Relaxed point defects in Nb4GaC2 (Cmcm)

Each is one defect in a periodic cell, named by the atoms that it adds and removes. Nearby atoms may have rearranged, and its site needn't be the most stable one. Unless it was free, the lattice is the bulk crystal's, which may come from another functional.

O in place of one C atom (C19Ga10Nb40O), relaxed in r2SCAN:
70
Lattice="-8.2533 -5.2831 0 16.5066 0 0 0 0 11.1959" pbc="T T T"
Nb -8.25 -5.28 0.006
Nb -4.958 -5.271 0.014
Nb 4.965 -5.271 0.014
O 8.257 -1.454 0.709
C -1.643 -1.439 0.691
C 1.65 -1.439 0.691
C 4.943 -1.426 0.685
C 11.57 -1.426 0.685
Nb -3.298 -2.77 1.213
Nb 0.004 -2.783 1.207
Nb 3.305 -2.77 1.213
Nb 6.583 -2.793 1.211
Nb 9.931 -2.794 1.212
Ga -4.941 -4.159 2.801
Ga -1.641 -4.169 2.794
Ga 1.649 -4.169 2.794
Ga 4.948 -4.159 2.801
Ga 8.257 -4.148 2.799
Nb 1.652 -0.86 2.8
Nb 4.959 -0.872 2.799
Nb 8.257 -0.899 2.815
Nb 11.555 -0.872 2.799
Nb 14.862 -0.86 2.799
Nb -3.291 -2.781 4.389
Nb 0.004 -2.782 4.388
Nb 3.299 -2.781 4.389
Nb 6.599 -2.782 4.395
Nb 9.915 -2.783 4.395
C -1.645 -1.441 4.909
C 1.652 -1.441 4.909
C 4.951 -1.444 4.911
C 8.257 -1.446 4.908
C 11.563 -1.444 4.911
Nb -8.25 -5.282 5.601
Nb 3.302 -0.002 5.597
Nb 6.609 -0.001 5.595
Nb 9.904 -0.001 5.595
Nb 13.212 -0.002 5.597
C -3.296 -3.842 6.283
C 0.004 -3.845 6.291
C 3.303 -3.842 6.283
C 6.608 -3.839 6.292
C 9.906 -3.839 6.292
Nb -1.644 -2.508 6.806
Nb 1.651 -2.508 6.806
Nb 4.952 -2.503 6.806
Nb 8.257 -2.503 6.815
Nb 11.562 -2.503 6.806
Nb -6.603 -4.402 8.409
Nb -3.299 -4.414 8.391
Nb 0.003 -4.422 8.413
Nb 3.306 -4.414 8.392
Nb 6.61 -4.402 8.409
Ga 0.004 -1.117 8.388
Ga 3.3 -1.12 8.389
Ga 6.601 -1.125 8.404
Ga 9.912 -1.125 8.403
Ga 13.214 -1.12 8.389
Nb -1.638 -2.491 9.987
Nb 1.645 -2.491 9.987
Nb 4.942 -2.499 9.994
Nb 8.257 -2.509 9.994
Nb 11.572 -2.499 9.995
C 0.004 -3.86 10.522
C -3.3 -3.835 10.505
C 3.307 -3.836 10.505
C 6.6 -3.837 10.509
C 9.914 -3.837 10.509
Nb -1.734 -5.234 11.167
Nb 1.74 -5.234 11.167

Cu in place of one Nb atom (C20CuGa10Nb39), relaxed in r2SCAN:
70
Lattice="-8.2533 -5.2831 0 16.5066 0 0 0 0 11.1959" pbc="T T T"
Nb -4.943 -5.281 0.018
Nb 4.95 -5.281 0.018
C -1.662 -1.423 0.69
C 1.669 -1.423 0.69
C 4.955 -1.435 0.705
C 8.257 -1.425 0.684
C 11.559 -1.435 0.705
Nb -3.28 -2.784 1.226
Nb 3.287 -2.784 1.226
Nb 0.004 -2.704 1.199
Nb 6.637 -2.743 1.212
Nb 9.877 -2.743 1.212
Ga -1.48 -4.256 2.8
Ga 1.487 -4.256 2.8
Ga 8.257 -4.175 2.8
Ga -4.945 -4.147 2.8
Ga 4.952 -4.147 2.8
Cu 8.257 -1.084 2.8
Nb 1.665 -0.853 2.8
Nb 14.849 -0.853 2.8
Nb 4.98 -0.843 2.8
Nb 11.534 -0.843 2.8
Nb -3.28 -2.784 4.374
Nb 3.288 -2.784 4.374
Nb 0.004 -2.704 4.402
Nb 6.637 -2.743 4.388
Nb 9.877 -2.743 4.388
C -1.662 -1.422 4.91
C 1.669 -1.422 4.91
C 4.955 -1.434 4.895
C 8.257 -1.425 4.917
C 11.559 -1.434 4.895
Nb -4.943 -5.28 5.582
Nb 4.95 -5.28 5.582
Nb 8.257 -5.267 5.605
Nb 6.624 -0.001 5.618
Nb 9.889 0 5.618
C -3.299 -3.838 6.28
C 0.004 -3.824 6.272
C 3.306 -3.838 6.28
C 6.611 -3.84 6.279
C 9.903 -3.84 6.279
Nb -1.654 -2.504 6.803
Nb 1.661 -2.504 6.803
Nb 4.966 -2.505 6.787
Nb 8.257 -2.528 6.831
Nb 11.548 -2.505 6.787
Nb -6.589 -4.419 8.398
Nb -3.298 -4.404 8.398
Nb 0.004 -4.399 8.398
Nb 3.305 -4.404 8.398
Nb 6.596 -4.419 8.398
Ga 0.004 -1.129 8.398
Ga 3.321 -1.133 8.398
Ga 6.61 -1.123 8.398
Ga 9.904 -1.123 8.398
Ga 13.193 -1.133 8.398
Nb -1.654 -2.504 9.993
Nb 1.661 -2.504 9.993
Nb 4.966 -2.505 10.009
Nb 8.257 -2.528 9.965
Nb 11.548 -2.505 10.009
C -3.299 -3.839 10.517
C 0.004 -3.824 10.524
C 3.306 -3.839 10.517
C 6.611 -3.841 10.517
C 9.903 -3.841 10.517
Nb 8.257 -5.268 11.191
Nb 6.625 -0.001 11.178
Nb 9.889 -0.001 11.178

Cu in place of one Ga atom (C20CuGa9Nb40), relaxed in r2SCAN:
70
Lattice="-8.2533 -5.2831 0 16.5066 0 0 0 0 11.1959" pbc="T T T"
Nb 1.657 -5.283 0.003
Nb 3.299 -0.001 0.011
Nb 6.604 0 0.003
Nb 13.215 -0.001 0.01
C -1.644 -1.433 0.695
C 1.651 -1.433 0.695
C 4.96 -1.444 0.698
C 8.257 -1.441 0.694
C 11.553 -1.444 0.698
Nb -3.296 -2.768 1.213
Nb 0.003 -2.768 1.209
Nb 3.302 -2.768 1.213
Nb 6.62 -2.772 1.217
Nb 9.894 -2.772 1.217
Ga -4.972 -4.151 2.801
Ga 4.979 -4.151 2.801
Ga -1.647 -4.148 2.801
Ga 1.654 -4.148 2.801
Cu 8.257 -4.143 2.8
Nb 4.95 -0.855 2.8
Nb 8.257 -0.856 2.8
Nb 11.563 -0.855 2.8
Nb 1.62 -0.842 2.8
Nb 14.893 -0.844 2.8
Nb -3.296 -2.766 4.388
Nb 0.003 -2.766 4.392
Nb 3.303 -2.766 4.388
Nb 6.62 -2.77 4.383
Nb 9.893 -2.77 4.383
C -1.644 -1.431 4.905
C 1.651 -1.431 4.905
C 4.96 -1.442 4.903
C 8.257 -1.439 4.907
C 11.553 -1.442 4.903
Nb -1.65 -5.282 5.597
Nb 1.657 -5.281 5.597
Nb 4.962 -5.282 5.59
Nb 0.004 -0.013 5.634
Nb 3.299 0 5.59
C -3.302 -3.845 6.283
C 0.004 -3.843 6.286
C 3.31 -3.845 6.283
C 6.608 -3.842 6.282
C 9.906 -3.842 6.282
Nb -1.649 -2.51 6.801
Nb 1.657 -2.51 6.801
Nb 4.959 -2.508 6.799
Nb 8.257 -2.51 6.802
Nb 11.555 -2.509 6.799
Nb -6.596 -4.416 8.397
Nb -3.301 -4.412 8.398
Nb 0.004 -4.411 8.398
Nb 3.308 -4.412 8.398
Nb 6.603 -4.417 8.398
Ga 0.004 -1.134 8.399
Ga 3.307 -1.133 8.399
Ga 6.605 -1.126 8.399
Ga 9.909 -1.126 8.399
Ga 13.207 -1.133 8.399
Nb -1.649 -2.513 9.996
Nb 1.657 -2.512 9.996
Nb 4.959 -2.511 9.998
Nb 8.257 -2.511 9.994
Nb 11.555 -2.511 9.998
C -3.303 -3.846 10.513
C 0.004 -3.845 10.51
C 3.31 -3.846 10.513
C 6.608 -3.844 10.514
C 9.906 -3.844 10.514
Nb 0.004 -0.015 11.161

Cu in place of one C atom (C19CuGa10Nb40), relaxed in r2SCAN:
70
Lattice="-8.2533 -5.2831 0 16.5066 0 0 0 0 11.1959" pbc="T T T"
Nb -4.969 -5.275 0.002
Nb 4.976 -5.275 0.002
Nb 8.257 -5.278 0.013
C -1.642 -1.437 0.685
C 1.649 -1.437 0.685
C 4.95 -1.423 0.686
C 11.564 -1.423 0.686
Cu 8.257 -1.206 0.757
Nb 6.507 -2.856 1.215
Nb 10.007 -2.856 1.215
Nb -3.296 -2.765 1.203
Nb 0.004 -2.791 1.184
Nb 3.303 -2.765 1.203
Ga -4.924 -4.185 2.822
Ga 4.931 -4.185 2.822
Ga -1.657 -4.142 2.788
Ga 1.664 -4.141 2.788
Ga 8.257 -4.122 2.778
Nb 1.649 -0.873 2.796
Nb 4.981 -0.879 2.798
Nb 11.533 -0.879 2.798
Nb 14.865 -0.873 2.796
Nb 8.257 -0.812 3.08
Nb -3.304 -2.767 4.393
Nb 0.004 -2.79 4.397
Nb 3.311 -2.767 4.393
Nb 6.606 -2.806 4.417
Nb 9.908 -2.806 4.417
C -1.645 -1.445 4.902
C 1.652 -1.445 4.902
C 4.958 -1.446 4.912
C 11.556 -1.446 4.912
C 8.257 -1.477 5.038
Nb 0.004 -0.023 5.611
Nb 3.305 -0.006 5.597
Nb 6.588 0 5.645
Nb 9.926 0 5.645
Nb 13.209 -0.006 5.597
C 6.605 -3.868 6.308
C 9.909 -3.868 6.308
C -3.303 -3.839 6.272
C 0.004 -3.838 6.298
C 3.31 -3.839 6.272
Nb -1.65 -2.502 6.8
Nb 1.658 -2.502 6.8
Nb 4.961 -2.517 6.805
Nb 8.257 -2.547 6.846
Nb 11.552 -2.517 6.805
Nb -6.58 -4.467 8.395
Nb 6.587 -4.467 8.394
Nb -3.309 -4.396 8.37
Nb 0.004 -4.397 8.414
Nb 3.317 -4.396 8.37
Ga 0.004 -1.138 8.373
Ga 3.332 -1.142 8.38
Ga 6.603 -1.097 8.393
Ga 9.91 -1.097 8.393
Ga 13.182 -1.142 8.38
Nb 8.257 -2.605 9.886
Nb -1.648 -2.464 9.971
Nb 1.655 -2.464 9.971
Nb 4.978 -2.497 9.983
Nb 11.536 -2.497 9.983
C 6.598 -3.863 10.495
C 9.915 -3.863 10.495
C -3.333 -3.804 10.482
C 0.004 -3.818 10.492
C 3.34 -3.804 10.482
Nb -1.828 -5.202 11.074
Nb 1.836 -5.202 11.074

Mg in place of one Nb atom (C20Ga10MgNb39), relaxed in r2SCAN:
70
Lattice="-8.2533 -5.2831 0 16.5066 0 0 0 0 11.1959" pbc="T T T"
Nb 3.31 0 0.007
Nb 13.197 0 0.007
C 8.253 -1.451 0.621
C -1.664 -1.429 0.685
C 1.664 -1.429 0.685
C 4.962 -1.431 0.695
C 11.545 -1.431 0.695
Nb -3.309 -2.768 1.207
Nb 3.309 -2.768 1.207
Nb 6.632 -2.763 1.185
Nb 9.874 -2.763 1.185
Nb 0 -2.73 1.196
Ga 8.253 -4.169 2.799
Ga -4.958 -4.148 2.799
Ga -1.606 -4.136 2.799
Ga 1.606 -4.136 2.799
Ga 4.958 -4.148 2.799
Nb 1.661 -0.869 2.799
Mg 8.253 -0.904 2.799
Nb 14.846 -0.869 2.799
Nb 4.986 -0.844 2.799
Nb 11.521 -0.844 2.799
Nb -3.309 -2.768 4.391
Nb 3.309 -2.768 4.391
Nb 6.632 -2.763 4.413
Nb 9.874 -2.763 4.413
Nb 0 -2.73 4.402
C -1.664 -1.429 4.912
C 1.664 -1.429 4.912
C 4.962 -1.431 4.903
C 11.545 -1.431 4.903
C 8.253 -1.451 4.977
Nb 0 -0.006 5.606
Nb 3.31 0 5.591
Nb 6.616 -0.012 5.625
Nb 9.891 -0.012 5.625
Nb 13.197 0 5.591
C 6.606 -3.856 6.291
C 9.9 -3.856 6.291
C -3.305 -3.843 6.284
C 0 -3.831 6.279
C 3.305 -3.843 6.284
Nb -1.658 -2.511 6.804
Nb 1.658 -2.511 6.804
Nb 4.962 -2.513 6.799
Nb 8.253 -2.546 6.843
Nb 11.544 -2.513 6.799
Nb -6.589 -4.443 8.397
Nb -3.301 -4.415 8.397
Nb 0 -4.402 8.397
Nb 3.301 -4.415 8.397
Nb 6.589 -4.443 8.397
Ga 0 -1.141 8.397
Ga 3.319 -1.142 8.397
Ga 6.609 -1.126 8.397
Ga 9.898 -1.126 8.397
Ga 13.188 -1.142 8.397
Nb -1.658 -2.511 9.99
Nb 1.658 -2.511 9.99
Nb 4.962 -2.513 9.995
Nb 8.253 -2.546 9.951
Nb 11.544 -2.513 9.995
C 6.606 -3.856 10.503
C 9.9 -3.856 10.503
C -3.305 -3.843 10.51
C 0 -3.831 10.514
C 3.305 -3.843 10.51
Nb 0 -0.006 11.187
Nb 6.616 -0.012 11.169
Nb 9.891 -0.012 11.169

Mg in place of one Ga atom (C20Ga9MgNb40), relaxed in r2SCAN:
70
Lattice="-8.2533 -5.2831 0 16.5066 0 0 0 0 11.1959" pbc="T T T"
Nb 3.288 -0.004 0.001
Nb 13.219 -0.004 0.001
C -1.654 -1.45 0.674
C 1.654 -1.45 0.674
C 4.943 -1.426 0.688
C 8.253 -1.426 0.682
C 11.563 -1.426 0.688
Nb -3.313 -2.781 1.208
Nb 0 -2.772 1.196
Nb 3.313 -2.781 1.208
Nb 6.586 -2.731 1.183
Nb 9.921 -2.731 1.183
Ga -5.019 -4.153 2.799
Ga 5.019 -4.153 2.799
Mg 8.253 -4.157 2.799
Ga -1.648 -4.139 2.799
Ga 1.648 -4.139 2.799
Nb 1.671 -0.94 2.799
Nb 8.253 -0.861 2.799
Nb 14.836 -0.94 2.799
Nb 4.939 -0.835 2.799
Nb 11.568 -0.835 2.799
Nb -3.313 -2.781 4.39
Nb 0 -2.772 4.402
Nb 3.313 -2.781 4.39
Nb 6.586 -2.731 4.414
Nb 9.921 -2.731 4.414
C -1.654 -1.45 4.924
C 1.654 -1.45 4.924
C 4.943 -1.426 4.91
C 8.253 -1.426 4.916
C 11.563 -1.426 4.91
Nb -1.653 -5.275 5.607
Nb 1.653 -5.275 5.607
Nb 0 -0.017 5.63
Nb 3.288 -0.004 5.597
Nb 13.219 -0.004 5.597
C -3.307 -3.847 6.29
C 0 -3.848 6.292
C 3.307 -3.847 6.29
C 6.603 -3.843 6.288
C 9.903 -3.843 6.288
Nb -1.654 -2.522 6.81
Nb 1.654 -2.522 6.81
Nb 4.948 -2.512 6.81
Nb 8.253 -2.514 6.804
Nb 11.558 -2.512 6.81
Nb -6.601 -4.412 8.397
Nb -3.306 -4.428 8.397
Nb 0 -4.425 8.397
Nb 3.306 -4.428 8.397
Nb 6.601 -4.412 8.397
Ga 0 -1.129 8.397
Ga 3.295 -1.13 8.397
Ga 6.603 -1.133 8.397
Ga 9.904 -1.133 8.397
Ga 13.212 -1.13 8.397
Nb -1.654 -2.522 9.984
Nb 1.654 -2.522 9.984
Nb 4.948 -2.512 9.984
Nb 8.253 -2.514 9.99
Nb 11.558 -2.512 9.984
C -3.307 -3.847 10.504
C 0 -3.848 10.502
C 3.307 -3.847 10.504
C 6.603 -3.843 10.506
C 9.903 -3.843 10.506
Nb -1.653 -5.275 11.187
Nb 1.653 -5.275 11.187
Nb 0 -0.017 11.163

Mg in place of one C atom (C19Ga10MgNb40), relaxed in r2SCAN:
70
Lattice="-8.2533 -5.2831 0 16.5066 0 0 0 0 11.1959" pbc="T T T"
Nb -5.029 -5.264 0.021
Nb 5.029 -5.264 0.021
Nb 8.253 -5.276 0.012
C -1.637 -1.446 0.686
C 1.637 -1.446 0.686
C 4.918 -1.415 0.675
C 11.588 -1.415 0.675
Mg 8.253 -0.761 0.771
Nb -3.309 -2.765 1.203
Nb 0 -2.815 1.17
Nb 3.309 -2.765 1.203
Nb 6.552 -2.803 1.207
Nb 9.954 -2.803 1.207
Ga -4.959 -4.182 2.79
Ga -1.637 -4.181 2.77
Ga 1.637 -4.181 2.77
Ga 4.959 -4.182 2.79
Ga 8.253 -4.109 2.782
Nb 1.633 -0.886 2.797
Nb 4.979 -0.879 2.798
Nb 11.528 -0.879 2.798
Nb 14.874 -0.886 2.797
Nb 8.253 -0.903 3.203
Nb -3.309 -2.793 4.373
Nb 0 -2.815 4.396
Nb 3.309 -2.793 4.373
Nb 6.597 -2.843 4.447
Nb 9.91 -2.843 4.447
C -1.649 -1.469 4.896
C 1.649 -1.469 4.896
C 4.945 -1.465 4.903
C 11.561 -1.465 4.903
C 8.253 -1.518 5.119
Nb 0 -0.051 5.624
Nb 3.294 -0.03 5.593
Nb 13.212 -0.03 5.593
Nb 6.574 -0.02 5.656
Nb 9.933 -0.02 5.656
C -3.308 -3.852 6.25
C 3.308 -3.852 6.25
C 0 -3.858 6.308
C 6.601 -3.894 6.33
C 9.905 -3.894 6.33
Nb -1.653 -2.519 6.795
Nb 1.653 -2.519 6.795
Nb 4.955 -2.528 6.802
Nb 11.552 -2.528 6.802
Nb 8.253 -2.577 6.889
Nb -3.339 -4.391 8.35
Nb 3.339 -4.391 8.35
Nb -6.589 -4.484 8.413
Nb 6.589 -4.484 8.413
Nb 0 -4.416 8.429
Ga 0 -1.158 8.368
Ga 3.321 -1.158 8.366
Ga 13.185 -1.158 8.366
Ga 6.586 -1.087 8.372
Ga 9.921 -1.087 8.372
Nb 8.253 -2.562 9.918
Nb -1.645 -2.478 9.97
Nb 1.645 -2.478 9.97
Nb 4.992 -2.482 9.971
Nb 11.515 -2.482 9.971
C 0 -3.897 10.528
C -3.414 -3.766 10.457
C 3.414 -3.766 10.457
C 6.61 -3.849 10.499
C 9.897 -3.849 10.499
Nb -2.025 -5.169 10.98
Nb 2.025 -5.169 10.98

Li in place of one Nb atom (C20Ga10LiNb39), relaxed in r2SCAN:
70
Lattice="-8.2533 -5.2831 0 16.5066 0 0 0 0 11.1959" pbc="T T T"
Nb -4.944 -5.282 0.013
Nb 4.951 -5.282 0.013
C 8.257 -1.437 0.645
C -1.658 -1.429 0.69
C 1.665 -1.428 0.69
C 4.957 -1.431 0.702
C 11.556 -1.431 0.702
Nb -3.289 -2.776 1.22
Nb 3.296 -2.776 1.22
Nb 0.004 -2.726 1.203
Nb 6.646 -2.733 1.197
Nb 9.867 -2.733 1.197
Ga -1.533 -4.225 2.8
Ga 1.54 -4.225 2.8
Ga 8.257 -4.154 2.8
Ga -4.959 -4.135 2.8
Ga 4.966 -4.135 2.8
Nb 1.659 -0.859 2.8
Li 8.257 -0.941 2.8
Nb 14.855 -0.859 2.8
Nb 4.965 -0.842 2.8
Nb 11.549 -0.842 2.8
Nb -3.289 -2.776 4.381
Nb 3.297 -2.776 4.381
Nb 0.004 -2.726 4.398
Nb 6.646 -2.733 4.404
Nb 9.867 -2.733 4.403
C -1.658 -1.428 4.91
C 1.665 -1.428 4.91
C 4.957 -1.43 4.899
C 11.556 -1.43 4.899
C 8.257 -1.437 4.957
Nb -8.25 -5.28 5.608
Nb -4.944 -5.282 5.588
Nb 4.951 -5.282 5.588
Nb 6.624 -0.009 5.618
Nb 9.889 -0.009 5.618
C -3.301 -3.842 6.281
C 0.004 -3.831 6.276
C 3.308 -3.842 6.281
C 6.611 -3.846 6.28
C 9.903 -3.846 6.28
Nb -1.653 -2.51 6.803
Nb 1.661 -2.51 6.803
Nb 4.965 -2.51 6.791
Nb 8.257 -2.539 6.845
Nb 11.548 -2.51 6.791
Nb -6.586 -4.431 8.398
Nb -3.3 -4.407 8.398
Nb 0.004 -4.4 8.398
Nb 3.307 -4.408 8.398
Nb 6.593 -4.431 8.398
Ga 0.004 -1.136 8.398
Ga 3.322 -1.14 8.398
Ga 6.608 -1.123 8.398
Ga 9.906 -1.123 8.398
Ga 13.192 -1.14 8.398
Nb -1.653 -2.511 9.994
Nb 1.661 -2.511 9.994
Nb 4.965 -2.51 10.005
Nb 8.257 -2.539 9.952
Nb 11.548 -2.51 10.005
C -3.301 -3.842 10.516
C 0.004 -3.832 10.52
C 3.308 -3.842 10.516
C 6.611 -3.846 10.516
C 9.903 -3.846 10.516
Nb -8.25 -5.281 11.188
Nb 6.625 -0.009 11.178
Nb 9.889 -0.009 11.178

Li in place of one Ga atom (C20Ga9LiNb40), relaxed in r2SCAN:
70
Lattice="-8.2533 -5.2831 0 16.5066 0 0 0 0 11.1959" pbc="T T T"
Nb -1.648 -5.279 0.002
Nb 1.655 -5.279 0.002
Nb 3.294 0 0.01
Nb 13.22 0 0.009
C -1.647 -1.434 0.688
C 1.655 -1.434 0.687
C 4.962 -1.441 0.698
C 8.257 -1.437 0.693
C 11.552 -1.441 0.699
Nb -3.3 -2.766 1.217
Nb 0.003 -2.759 1.203
Nb 3.307 -2.766 1.217
Nb 6.613 -2.756 1.21
Nb 9.902 -2.756 1.21
Ga -5.005 -4.151 2.8
Ga 5.013 -4.151 2.8
Ga -1.643 -4.14 2.799
Ga 1.649 -4.139 2.8
Li 8.258 -4.131 2.8
Nb 1.628 -0.87 2.8
Nb 8.257 -0.857 2.801
Nb 14.886 -0.87 2.801
Nb 4.947 -0.84 2.8
Nb 11.566 -0.839 2.801
Nb -3.3 -2.768 4.384
Nb 0.003 -2.76 4.398
Nb 3.307 -2.768 4.383
Nb 6.612 -2.758 4.391
Nb 9.902 -2.758 4.391
C -1.647 -1.435 4.912
C 1.654 -1.435 4.913
C 4.962 -1.442 4.902
C 8.256 -1.438 4.908
C 11.551 -1.442 4.902
Nb -1.648 -5.28 5.599
Nb 1.654 -5.28 5.599
Nb 0.004 -0.016 5.64
Nb 3.294 -0.001 5.591
Nb 13.22 -0.001 5.591
C -3.302 -3.847 6.283
C 0.004 -3.848 6.288
C 3.309 -3.847 6.283
C 6.607 -3.845 6.283
C 9.906 -3.845 6.283
Nb -1.65 -2.518 6.804
Nb 1.658 -2.518 6.804
Nb 4.956 -2.512 6.8
Nb 8.256 -2.515 6.8
Nb 11.557 -2.512 6.8
Nb -6.595 -4.413 8.398
Nb -3.301 -4.419 8.398
Nb 0.003 -4.418 8.399
Nb 3.308 -4.419 8.398
Nb 6.603 -4.413 8.399
Ga 0.004 -1.132 8.398
Ga 3.304 -1.133 8.398
Ga 6.605 -1.132 8.397
Ga 9.908 -1.132 8.398
Ga 13.21 -1.133 8.398
Nb -1.65 -2.517 9.993
Nb 1.658 -2.517 9.993
Nb 4.956 -2.511 9.997
Nb 8.257 -2.514 9.997
Nb 11.557 -2.511 9.997
C -3.302 -3.846 10.513
C 0.004 -3.847 10.509
C 3.309 -3.847 10.513
C 6.608 -3.844 10.513
C 9.906 -3.844 10.513
Nb 0.004 -0.015 11.157

Li in place of one C atom (C19Ga10LiNb40), relaxed in r2SCAN:
70
Lattice="-8.2533 -5.2831 0 16.5066 0 0 0 0 11.1959" pbc="T T T"
Nb -5.003 -5.271 0.014
Nb 5.003 -5.271 0.014
Nb 8.253 -5.273 0.014
C -1.635 -1.44 0.689
C 1.635 -1.44 0.689
C 4.93 -1.417 0.679
C 11.576 -1.417 0.679
Li 8.253 -0.864 0.733
Nb -3.3 -2.761 1.212
Nb 0 -2.817 1.18
Nb 3.3 -2.761 1.212
Nb 6.566 -2.781 1.204
Nb 9.941 -2.781 1.204
Ga -4.96 -4.17 2.782
Ga -1.635 -4.186 2.774
Ga 1.635 -4.186 2.774
Ga 4.96 -4.17 2.782
Ga 8.253 -4.107 2.778
Nb 1.635 -0.877 2.8
Nb 4.968 -0.876 2.794
Nb 11.538 -0.876 2.794
Nb 14.872 -0.877 2.8
Nb 8.253 -0.923 3.047
Nb -3.304 -2.793 4.378
Nb 0 -2.804 4.392
Nb 3.304 -2.793 4.378
Nb 6.592 -2.83 4.433
Nb 9.914 -2.83 4.433
C -1.649 -1.463 4.902
C 1.649 -1.463 4.902
C 4.945 -1.462 4.903
C 11.562 -1.462 4.903
C 8.253 -1.492 5.021
Nb 0 -0.035 5.622
Nb 3.297 -0.024 5.599
Nb 6.586 -0.015 5.624
Nb 9.921 -0.015 5.624
Nb 13.21 -0.024 5.599
C -3.303 -3.854 6.265
C 0 -3.86 6.298
C 3.303 -3.854 6.265
C 6.602 -3.876 6.321
C 9.905 -3.876 6.321
Nb -1.65 -2.522 6.8
Nb 1.65 -2.522 6.8
Nb 4.949 -2.521 6.804
Nb 8.253 -2.544 6.849
Nb 11.558 -2.521 6.804
Nb -6.593 -4.454 8.411
Nb 6.593 -4.454 8.411
Nb -3.324 -4.405 8.366
Nb 0 -4.424 8.424
Nb 3.324 -4.405 8.366
Ga 0 -1.143 8.373
Ga 3.312 -1.148 8.38
Ga 6.59 -1.107 8.39
Ga 9.917 -1.107 8.39
Ga 13.195 -1.148 8.38
Nb 8.253 -2.549 9.947
Nb -1.64 -2.486 9.975
Nb 1.64 -2.486 9.975
Nb 4.969 -2.497 9.985
Nb 11.537 -2.497 9.985
C 0 -3.89 10.526
C 6.602 -3.851 10.505
C 9.904 -3.851 10.505
C -3.356 -3.811 10.482
C 3.356 -3.811 10.482
Nb -1.905 -5.193 11.06
Nb 1.905 -5.193 11.06

Al in place of one Nb atom (AlC20Ga10Nb39), relaxed in r2SCAN:
70
Lattice="-8.2533 -5.2831 0 16.5066 0 0 0 0 11.1959" pbc="T T T"
Nb -4.937 -5.281 0.014
Nb 4.944 -5.28 0.013
C -1.663 -1.42 0.688
C 1.67 -1.42 0.688
C 4.959 -1.438 0.701
C 8.257 -1.429 0.677
C 11.555 -1.437 0.702
Nb -3.29 -2.778 1.221
Nb 3.296 -2.777 1.22
Nb 6.629 -2.769 1.198
Nb 9.885 -2.77 1.197
Nb 0.003 -2.704 1.189
Ga -4.939 -4.157 2.799
Ga -1.523 -4.188 2.799
Ga 1.53 -4.187 2.799
Ga 4.945 -4.156 2.8
Ga 8.257 -4.178 2.8
Al 8.258 -1.068 2.803
Nb 1.67 -0.852 2.8
Nb 14.843 -0.851 2.8
Nb 5.014 -0.841 2.8
Nb 11.5 -0.842 2.8
Nb -3.289 -2.779 4.379
Nb 3.296 -2.779 4.379
Nb 6.628 -2.772 4.403
Nb 9.886 -2.773 4.403
Nb 0.003 -2.706 4.411
C -1.663 -1.421 4.913
C 1.669 -1.421 4.913
C 4.959 -1.439 4.898
C 8.257 -1.432 4.927
C 11.555 -1.439 4.898
Nb -4.936 -5.282 5.587
Nb 4.943 -5.281 5.587
Nb 8.256 -5.273 5.603
Nb 6.62 -0.002 5.623
Nb 9.894 -0.003 5.623
C -3.298 -3.839 6.284
C 0.004 -3.822 6.279
C 3.305 -3.839 6.284
C 6.606 -3.848 6.292
C 9.908 -3.848 6.293
Nb -1.654 -2.5 6.806
Nb 1.661 -2.5 6.805
Nb 4.96 -2.506 6.793
Nb 8.257 -2.521 6.816
Nb 11.554 -2.506 6.793
Nb -6.591 -4.419 8.399
Nb -3.293 -4.412 8.398
Nb 0.004 -4.398 8.398
Nb 3.299 -4.411 8.398
Nb 6.598 -4.418 8.399
Ga 0.003 -1.125 8.398
Ga 3.319 -1.128 8.398
Ga 6.614 -1.129 8.398
Ga 9.901 -1.13 8.398
Ga 13.195 -1.128 8.398
Nb -1.655 -2.5 9.99
Nb 1.662 -2.5 9.99
Nb 4.961 -2.505 10.003
Nb 8.257 -2.52 9.982
Nb 11.554 -2.506 10.003
C -3.298 -3.838 10.513
C 0.004 -3.821 10.516
C 3.305 -3.838 10.513
C 6.606 -3.846 10.506
C 9.908 -3.847 10.505
Nb 8.256 -5.272 11.193
Nb 6.621 -0.002 11.171
Nb 9.893 -0.002 11.173

Al in place of one Ga atom (AlC20Ga9Nb40), relaxed in r2SCAN:
70
Lattice="-8.2533 -5.2831 0 16.5066 0 0 0 0 11.1959" pbc="T T T"
Nb -1.647 -5.28 0
Nb 1.654 -5.28 0
Nb 8.257 -5.276 0.021
C -1.649 -1.442 0.688
C 1.656 -1.442 0.687
C 4.952 -1.435 0.689
C 8.257 -1.435 0.682
C 11.562 -1.434 0.689
Nb -3.3 -2.772 1.21
Nb 0.004 -2.771 1.207
Nb 3.307 -2.772 1.21
Nb 6.604 -2.767 1.201
Nb 9.91 -2.767 1.201
Ga -4.962 -4.15 2.801
Ga -1.642 -4.155 2.801
Ga 1.649 -4.156 2.801
Ga 4.969 -4.151 2.801
Al 8.256 -4.142 2.801
Nb 1.657 -0.87 2.8
Nb 4.954 -0.858 2.8
Nb 8.257 -0.882 2.8
Nb 11.56 -0.858 2.8
Nb 14.856 -0.87 2.8
Nb -3.3 -2.771 4.39
Nb 0.004 -2.77 4.394
Nb 3.307 -2.771 4.39
Nb 6.604 -2.766 4.4
Nb 9.91 -2.766 4.4
C -1.649 -1.441 4.913
C 1.656 -1.441 4.913
C 4.952 -1.433 4.911
C 8.257 -1.434 4.918
C 11.562 -1.433 4.911
Nb -4.95 -5.281 5.602
Nb -1.647 -5.279 5.6
Nb 1.654 -5.279 5.6
Nb 4.957 -5.281 5.602
Nb 8.257 -5.275 5.579
C -3.297 -3.84 6.288
C 0.004 -3.842 6.289
C 3.304 -3.841 6.288
C 6.606 -3.842 6.291
C 9.908 -3.841 6.291
Nb -1.646 -2.509 6.807
Nb 1.654 -2.51 6.807
Nb 4.953 -2.508 6.807
Nb 8.257 -2.51 6.808
Nb 11.561 -2.508 6.807
Nb -6.6 -4.415 8.398
Nb -3.298 -4.416 8.398
Nb 0.003 -4.418 8.398
Nb 3.305 -4.417 8.398
Nb 6.608 -4.416 8.398
Ga 0.004 -1.127 8.4
Ga 3.303 -1.126 8.399
Ga 6.605 -1.128 8.399
Ga 9.908 -1.128 8.399
Ga 13.211 -1.126 8.399
Nb -1.646 -2.511 9.99
Nb 1.654 -2.511 9.99
Nb 4.953 -2.51 9.989
Nb 8.257 -2.512 9.989
Nb 11.561 -2.509 9.989
C -3.297 -3.842 10.508
C 0.004 -3.843 10.508
C 3.304 -3.842 10.508
C 6.606 -3.843 10.505
C 9.908 -3.843 10.505
Nb -4.95 -5.282 11.194
Nb 4.957 -5.282 11.194
